Relaxed structures: Fd-3m YNi2(110) on I4/m Ti5Se4(110)

2 cells of YNi2(110) on 3 of Ti5Se4(110), with [1-12] along [1-13]; the film is strained by +4.1% and −3.8% in the plane and +0.5% along its normal. The learned potential PET-MAD placed the film on the substrate, for up to three pairs of terminations. DFT then relaxed up to 6 Å on each side of the interface, with the rest of the substrate held and the rest of the film rigid, and the same atoms of each slab alone.

The interface (40 Ni, 24 Se, 30 Ti and 20 Y atoms), relaxed in r2SCAN+rVV10:
114
Lattice="5.227 6.8293 0 -5.227 6.8293 0 0 0 38.4" pbc="T T F"
Se -0.001 1.457 7.134
Se -1.743 8.286 7.134
Se 1.741 8.286 7.134
Ti -3.487 6.422 7.439
Ti -0.002 6.421 7.439
Ti 3.483 6.421 7.439
Se -1.743 4.587 7.881
Se 1.742 4.587 7.881
Se -0.001 11.416 7.881
Ti -3.485 9.075 8.906
Ti 0 9.075 8.906
Ti 3.484 9.075 8.906
Ti 0.001 0.012 9.411
Ti -1.741 6.841 9.411
Ti 1.743 6.841 9.411
Ti -3.485 4.64 9.816
Ti 0 4.64 9.816
Ti 3.484 4.64 9.816
Se -0.001 2.273 10.836
Se -1.744 9.102 10.836
Se 1.741 9.102 10.836
Se -1.742 5.36 11.625
Se 1.742 5.36 11.625
Ti -3.485 7.276 11.57
Ti 0 7.276 11.57
Ti 3.485 7.276 11.57
Se 0 12.189 11.625
Se 3.485 8.267 13.946
Ti 1.741 6.349 13.998
Ti -1.742 6.358 14.004
Se -3.479 8.264 13.963
Se -0.005 8.264 13.963
Ti 0.002 13.179 13.998
Se -3.462 4.554 14.675
Se -0.022 4.554 14.675
Se -1.742 11.356 14.674
Ti 0.014 2.176 15.748
Ti 1.729 9.005 15.748
Ti -1.742 9.003 15.82
Ti -3.456 6.815 16.222
Ti -0.028 6.815 16.222
Ti 3.485 6.776 16.17
Ti 1.696 4.53 16.544
Ti 0.046 11.36 16.544
Ti -1.742 4.556 16.604
Se 3.484 8.99 17.608
Se 1.674 2.218 17.719
Se 0.068 9.048 17.717
Se 3.485 5.132 18.227
Se -3.474 5.36 18.384
Se -0.011 5.359 18.384
Ti -0.085 0.364 18.536
Ti 1.826 7.193 18.536
Ti -1.741 7.41 18.632
Ni 1.119 2.033 19.994
Ni 0.617 8.861 19.992
Ni -1.745 5.507 20.146
Ni 3.482 5.978 20.247
Y -1.744 2.708 20.431
Y -1.746 9.972 20.899
Y 0.763 4.845 21.089
Y 0.974 11.674 21.088
Ni -0.275 0.571 21.297
Ni -2.949 7.343 21.294
Ni -0.542 7.343 21.294
Ni 2.011 7.4 21.297
Ni 0.942 2.335 22.4
Ni 0.794 9.164 22.399
Ni -1.745 5.543 22.496
Ni 3.481 5.712 22.529
Y 3.481 8.376 23.544
Y -1.746 8.278 23.644
Ni -0.394 3.982 23.694
Ni 2.196 4.004 23.673
Y -4.37 6.567 23.728
Y 0.879 6.567 23.728
Ni -0.46 10.833 23.673
Ni 2.13 10.811 23.693
Ni 0.884 2.278 24.95
Ni 0.852 9.108 24.95
Ni -1.746 5.681 24.964
Ni 3.481 5.712 24.981
Y -1.744 3.138 26.207
Y 0.87 4.812 26.207
Ni -3.049 7.394 26.208
Ni -0.44 7.387 26.207
Ni 2.178 7.394 26.208
Ni 4.787 7.387 26.207
Y -1.744 9.968 26.207
Y 0.87 11.642 26.207
Ni 0.868 2.296 27.464
Ni -1.745 5.656 27.467
Ni 3.482 5.656 27.467
Ni 0.868 9.125 27.464
Y -4.354 6.549 28.653
Y 0.873 6.549 28.653
Y -1.74 8.229 28.653
Y 3.487 8.229 28.653
Ni -0.439 3.979 28.786
Ni 2.172 3.974 28.786
Ni -0.439 10.808 28.786
Ni 2.172 10.803 28.786
Ni 0.866 2.373 30.047
Ni -1.746 5.578 30.048
Ni 3.481 5.577 30.048
Ni 0.866 9.203 30.047
Ni -3.057 7.394 30.941
Ni -0.439 7.383 30.94
Ni 2.17 7.394 30.941
Ni 4.788 7.383 30.94
Y -1.735 2.945 31.31
Y 0.88 5.005 31.315
Y -1.735 9.774 31.31
Y 0.88 11.834 31.315

The strained slab of Fd-3m YNi2(110) alone (40 Ni and 20 Y atoms), relaxed in r2SCAN+rVV10:
60
Lattice="5.227 6.8293 0 -5.227 6.8293 0 0 0 25.6" pbc="T T F"
Ni 0.865 2.25 7.218
Ni -1.748 5.705 7.218
Ni 3.479 5.705 7.218
Ni 0.865 9.079 7.218
Y -1.748 2.988 7.885
Y 0.865 4.966 7.888
Y -1.747 9.817 7.885
Y 0.866 11.796 7.886
Ni -3.054 7.392 8.382
Ni -0.441 7.392 8.382
Ni 2.173 7.392 8.382
Ni 4.787 7.391 8.382
Ni 0.866 2.323 9.507
Ni -1.747 5.632 9.507
Ni 3.48 5.632 9.507
Ni 0.866 9.152 9.506
Ni -0.441 3.977 10.702
Ni 2.172 3.977 10.702
Y -4.361 6.508 10.715
Y 0.866 6.509 10.716
Y -1.748 8.276 10.714
Y 3.479 8.276 10.714
Ni -0.441 10.806 10.702
Ni 2.172 10.806 10.702
Ni 0.866 2.272 11.985
Ni -1.748 5.68 11.985
Ni 3.479 5.68 11.985
Ni 0.866 9.102 11.985
Y -1.746 3.139 13.241
Y 0.867 4.814 13.241
Ni -3.052 7.395 13.242
Ni -0.443 7.388 13.24
Ni 2.175 7.395 13.242
Ni 4.785 7.388 13.24
Y -1.746 9.969 13.241
Y 0.868 11.643 13.241
Ni 0.865 2.297 14.498
Ni -1.747 5.657 14.501
Ni 3.48 5.657 14.501
Ni 0.865 9.126 14.498
Y -4.357 6.55 15.686
Y 0.87 6.55 15.686
Y -1.743 8.23 15.687
Y 3.484 8.23 15.687
Ni -0.442 3.98 15.82
Ni 2.17 3.975 15.82
Ni -0.442 10.809 15.82
Ni 2.17 10.804 15.82
Ni 0.864 2.374 17.08
Ni -1.749 5.579 17.081
Ni 3.478 5.579 17.081
Ni 0.864 9.204 17.08
Ni -3.059 7.395 17.975
Ni -0.441 7.384 17.973
Ni 2.168 7.395 17.975
Ni 4.786 7.384 17.973
Y -1.737 2.946 18.344
Y 0.877 5.006 18.349
Y -1.737 9.775 18.344
Y 0.877 11.835 18.349

The interface (40 Ni, 24 Se, 30 Ti and 20 Y atoms), relaxed in r2SCAN+rVV10:
114
Lattice="5.227 6.8293 0 -5.227 6.8293 0 0 0 38.4" pbc="T T F"
Se -0.001 1.457 6.85
Se -1.743 8.286 6.85
Se 1.741 8.286 6.85
Ti -3.487 6.422 7.154
Ti -0.002 6.421 7.154
Ti 3.483 6.421 7.154
Se -1.743 4.587 7.597
Se 1.742 4.587 7.597
Se -0.001 11.416 7.597
Ti -3.485 9.075 8.622
Ti 0 9.075 8.622
Ti 3.484 9.075 8.622
Ti 0.001 0.012 9.127
Ti -1.741 6.841 9.127
Ti 1.743 6.841 9.127
Ti -3.485 4.64 9.531
Ti 0 4.64 9.531
Ti 3.484 4.64 9.531
Se -0.001 2.273 10.551
Se -1.744 9.102 10.551
Se 1.741 9.102 10.551
Se -1.742 5.36 11.34
Se 1.742 5.36 11.34
Ti -3.485 7.276 11.285
Ti 0 7.276 11.285
Ti 3.485 7.276 11.285
Se 0 12.189 11.34
Ti -1.723 6.369 13.721
Ti 1.738 6.362 13.719
Se -3.486 8.275 13.653
Se 0.015 8.28 13.668
Se 3.494 8.263 13.668
Ti 0.009 13.188 13.72
Se -3.462 4.555 14.416
Se 0.006 4.551 14.402
Se 3.487 4.569 14.399
Ti -1.749 9.03 15.43
Ti -0.01 2.196 15.476
Ti 1.786 9.019 15.472
Ti -3.485 6.808 15.905
Ti 0.009 6.78 15.918
Ti 3.5 6.816 15.941
Ti -1.709 4.552 16.322
Ti 1.753 4.569 16.305
Ti -0.004 11.393 16.287
Se -3.472 9.04 17.308
Se -0.01 9.014 17.303
Se 3.498 9.037 17.45
Se -3.495 5.32 18.044
Se 3.523 5.334 18.114
Se 0.036 5.313 18.16
Ti 1.729 7.282 18.217
Ti -1.738 7.28 18.275
Ti 0.05 0.449 18.357
Ni -3.224 9.002 19.558
Ni 2.212 9.271 19.571
Y -0.451 10.028 19.952
Y -0.573 3.202 20.151
Y 2.072 4.997 20.548
Ni 0.787 7.542 20.635
Ni 3.394 7.481 20.647
Ni -1.734 7.584 20.739
Y -3.16 5.119 20.779
Ni -4.563 7.534 20.786
Ni -0.522 5.861 21.893
Ni -3.152 9.309 21.869
Ni 2.082 9.299 21.895
Ni -0.543 12.628 21.897
Y -0.565 1.667 23.049
Y -0.503 8.579 22.992
Ni -1.823 4.181 23.111
Ni 0.767 4.166 23.074
Y 2.065 6.741 23.13
Ni -1.866 11.006 23.093
Ni 0.794 11.019 23.131
Y -3.122 6.837 23.25
Ni -0.52 5.881 24.383
Ni -3.149 9.317 24.402
Ni 2.085 9.285 24.391
Ni -0.539 12.701 24.386
Y -0.527 3.325 25.645
Y -3.14 4.999 25.645
Y 2.087 4.999 25.645
Ni -4.45 7.574 25.644
Ni -1.832 7.58 25.646
Ni 0.777 7.574 25.644
Ni 3.395 7.58 25.646
Y -0.527 10.154 25.645
Ni -0.528 5.862 26.908
Ni -3.142 9.3 26.868
Ni 2.085 9.3 26.868
Ni -0.528 12.691 26.908
Y -0.526 1.622 28.137
Y -3.14 6.712 28.132
Y 2.087 6.712 28.132
Y -0.526 8.451 28.137
Ni -1.831 4.172 28.197
Ni 0.771 4.175 28.198
Ni -1.831 11.001 28.197
Ni 0.771 11.004 28.198
Ni -3.143 9.335 29.325
Ni 2.084 9.335 29.325
Ni -0.528 5.765 29.488
Ni -0.529 12.595 29.488
Ni -4.46 7.577 30.438
Ni -1.825 7.581 30.438
Ni 0.767 7.577 30.438
Ni 3.402 7.581 30.438
Y -3.134 5.172 30.866
Y 2.093 5.172 30.866
Y -0.522 3.117 30.958
Y -0.522 9.946 30.958
Ni -3.135 9.316 31.595
Ni 2.092 9.316 31.595

The strained slab of Fd-3m YNi2(110) alone (40 Ni and 20 Y atoms), relaxed in r2SCAN+rVV10:
60
Lattice="5.227 6.8293 0 -5.227 6.8293 0 0 0 25.6" pbc="T T F"
Ni -3.126 9.295 6.83
Ni 2.103 9.295 6.83
Y -0.511 3.117 7.501
Y -0.511 9.935 7.493
Y -3.13 5.128 7.577
Y 2.107 5.128 7.577
Ni -4.444 7.565 7.998
Ni -1.808 7.562 7.998
Ni 0.785 7.562 7.998
Ni 3.422 7.566 7.999
Ni -0.512 5.756 8.966
Ni -0.512 12.584 8.964
Ni -3.125 9.308 9.101
Ni 2.101 9.308 9.101
Ni -1.813 4.154 10.237
Ni 0.789 4.153 10.238
Ni -1.813 10.983 10.237
Ni 0.788 10.983 10.238
Y -0.512 1.595 10.302
Y -3.126 6.688 10.3
Y 2.101 6.689 10.3
Y -0.513 8.425 10.301
Ni -0.513 5.843 11.54
Ni -0.513 12.672 11.54
Ni -3.126 9.287 11.555
Ni 2.101 9.287 11.555
Y -0.511 3.311 12.809
Y -3.125 4.985 12.809
Y 2.102 4.985 12.809
Ni -4.435 7.56 12.808
Ni -1.817 7.566 12.809
Ni 0.792 7.56 12.808
Ni 3.41 7.566 12.809
Y -0.511 10.14 12.809
Ni -3.127 9.287 14.032
Ni 2.1 9.287 14.032
Ni -0.513 5.848 14.072
Ni -0.513 12.677 14.072
Y -0.511 1.608 15.301
Y -3.125 6.699 15.296
Y 2.103 6.699 15.296
Y -0.511 8.437 15.301
Ni -1.816 4.158 15.361
Ni 0.786 4.161 15.362
Ni -1.816 10.988 15.361
Ni 0.786 10.99 15.362
Ni -3.128 9.322 16.489
Ni 2.099 9.322 16.489
Ni -0.513 5.752 16.652
Ni -0.513 12.581 16.652
Ni -4.445 7.563 17.602
Ni -1.809 7.567 17.601
Ni 0.782 7.563 17.602
Ni 3.418 7.567 17.601
Y -3.119 5.158 18.03
Y 2.108 5.158 18.03
Y -0.506 3.103 18.122
Y -0.506 9.932 18.122
Ni -3.12 9.302 18.759
Ni 2.107 9.302 18.759

The interface (40 Ni, 24 Se, 30 Ti and 20 Y atoms), relaxed in r2SCAN+rVV10:
114
Lattice="5.227 6.8293 0 -5.227 6.8293 0 0 0 38.4" pbc="T T F"
Se -0.001 1.457 6.899
Se -1.743 8.286 6.899
Se 1.741 8.286 6.899
Ti -3.487 6.422 7.203
Ti -0.002 6.421 7.203
Ti 3.483 6.421 7.203
Se -1.743 4.587 7.646
Se 1.742 4.587 7.646
Se -0.001 11.416 7.646
Ti -3.485 9.075 8.671
Ti 0 9.075 8.671
Ti 3.484 9.075 8.671
Ti 0.001 0.012 9.175
Ti -1.741 6.841 9.175
Ti 1.743 6.841 9.175
Ti -3.485 4.64 9.58
Ti 0 4.64 9.58
Ti 3.484 4.64 9.58
Se -0.001 2.273 10.6
Se -1.744 9.102 10.6
Se 1.741 9.102 10.6
Ti -3.485 7.276 11.334
Ti 0 7.276 11.334
Ti 3.485 7.276 11.334
Se -1.742 5.36 11.389
Se 1.742 5.36 11.389
Se 0 12.189 11.389
Se -3.494 8.306 13.701
Se 0.011 8.306 13.701
Se 3.485 8.277 13.707
Ti -1.741 6.39 13.765
Ti 1.727 6.384 13.762
Ti 0.017 13.214 13.762
Se -3.478 4.583 14.447
Se -0.005 4.583 14.447
Se 3.486 4.597 14.47
Ti -0.053 2.221 15.51
Ti -1.742 9.059 15.461
Ti 1.798 9.051 15.51
Ti -3.483 6.838 15.963
Ti 0.001 6.838 15.964
Ti 3.485 6.828 15.994
Ti -1.741 4.557 16.336
Ti 1.73 4.641 16.351
Ti 0.015 11.471 16.351
Se -3.476 9.106 17.32
Se -0.006 9.106 17.319
Se 3.486 9.019 17.477
Se -3.44 5.397 18.147
Se -0.043 5.396 18.147
Se 3.486 5.381 18.188
Ti -1.741 7.461 18.303
Ti 0.161 0.562 18.46
Ti 1.582 7.39 18.462
Y 1.439 3.569 19.833
Y 0.308 10.397 19.833
Y -1.74 5.201 20.509
Ni -2.975 7.955 20.493
Ni -0.493 7.951 20.49
Ni -0.428 1.505 20.6
Ni 2.188 8.338 20.596
Y 3.489 5.881 20.884
Ni -1.736 9.895 21.737
Ni -4.38 6.482 21.774
Ni 0.91 6.481 21.773
Ni -1.733 3.029 21.912
Y 0.912 2.331 22.872
Y 0.849 9.16 22.869
Ni -3.07 4.818 23.012
Ni -0.399 4.817 23.011
Ni 2.177 4.792 23.039
Y -1.732 7.324 22.966
Ni -0.419 11.622 23.04
Y 3.494 7.515 23.264
Ni -1.734 3.16 24.345
Ni -4.348 6.524 24.276
Ni 0.881 6.523 24.275
Ni -1.734 9.895 24.287
Ni -0.424 1.381 25.554
Y 0.881 3.955 25.553
Y -1.732 5.629 25.553
Y 3.495 5.629 25.553
Ni -3.042 8.204 25.552
Ni -0.424 8.21 25.554
Ni 2.185 8.204 25.552
Y 0.881 10.784 25.553
Ni -1.735 3.088 26.786
Ni -4.348 6.498 26.788
Ni 0.879 6.498 26.788
Ni -1.735 9.917 26.786
Y 0.881 2.26 28.075
Ni -3.041 4.795 28.075
Ni -0.43 4.793 28.075
Ni 2.185 4.795 28.075
Y -1.732 7.324 28.076
Y 3.495 7.324 28.076
Y 0.881 9.089 28.075
Ni -0.43 11.622 28.075
Ni -1.736 3.153 29.257
Ni -4.348 6.434 29.259
Ni 0.879 6.434 29.259
Ni -1.736 9.982 29.257
Ni -0.427 1.381 30.397
Ni -3.041 8.208 30.395
Ni -0.427 8.21 30.397
Ni 2.186 8.208 30.395
Y 0.885 3.787 30.945
Y -1.728 5.8 30.946
Y 3.499 5.8 30.946
Y 0.885 10.616 30.945
Ni -1.729 3.067 31.546
Ni -4.344 6.526 31.547
Ni 0.883 6.526 31.547
Ni -1.729 9.897 31.546

The strained slab of Fd-3m YNi2(110) alone (40 Ni and 20 Y atoms), relaxed in r2SCAN+rVV10:
60
Lattice="5.227 6.8293 0 -5.227 6.8293 0 0 0 25.6" pbc="T T F"
Y -2.925 8.014 6.943
Y 0.003 4.541 7.347
Y 1.243 10.752 7.409
Y 3.411 5.578 7.609
Ni -0.498 1.455 7.789
Ni -0.237 8.176 7.819
Ni 2.261 8.154 7.847
Ni -2.128 5.646 8.161
Ni -4.362 6.507 8.833
Ni -1.64 9.901 8.828
Ni -1.772 3.168 8.877
Ni 0.973 6.492 8.927
Y 0.935 2.43 9.892
Ni -3.108 4.805 10.144
Ni 2.252 4.841 10.087
Ni -0.457 4.861 10.109
Y -1.711 7.365 10.059
Y 0.893 9.101 10.125
Ni -0.418 11.657 10.066
Y 3.577 7.422 10.168
Ni -1.734 3.141 11.396
Ni 0.884 6.51 11.396
Ni -4.331 6.566 11.366
Ni -1.728 9.945 11.367
Ni -0.423 1.413 12.635
Y 0.882 3.987 12.634
Y -1.731 5.661 12.634
Y 3.496 5.661 12.634
Ni -3.041 8.236 12.633
Ni -0.423 8.242 12.635
Ni 2.186 8.236 12.633
Y 0.882 10.816 12.634
Ni -1.734 3.12 13.867
Ni -4.347 6.529 13.869
Ni 0.88 6.529 13.869
Ni -1.734 9.949 13.867
Y 0.882 2.291 15.155
Ni -3.041 4.827 15.156
Ni -0.429 4.824 15.155
Ni 2.186 4.827 15.156
Y -1.731 7.356 15.157
Y 3.496 7.356 15.157
Y 0.882 9.12 15.155
Ni -0.429 11.653 15.155
Ni -1.735 3.184 16.338
Ni -4.347 6.465 16.34
Ni 0.88 6.465 16.34
Ni -1.735 10.014 16.338
Ni -0.426 1.412 17.477
Ni -3.04 8.24 17.476
Ni -0.427 8.241 17.477
Ni 2.187 8.24 17.476
Y 0.886 3.818 18.025
Y -1.727 5.832 18.027
Y 3.5 5.832 18.027
Y 0.886 10.647 18.025
Ni -1.728 3.099 18.627
Ni -4.343 6.557 18.627
Ni 0.884 6.557 18.627
Ni -1.728 9.928 18.627
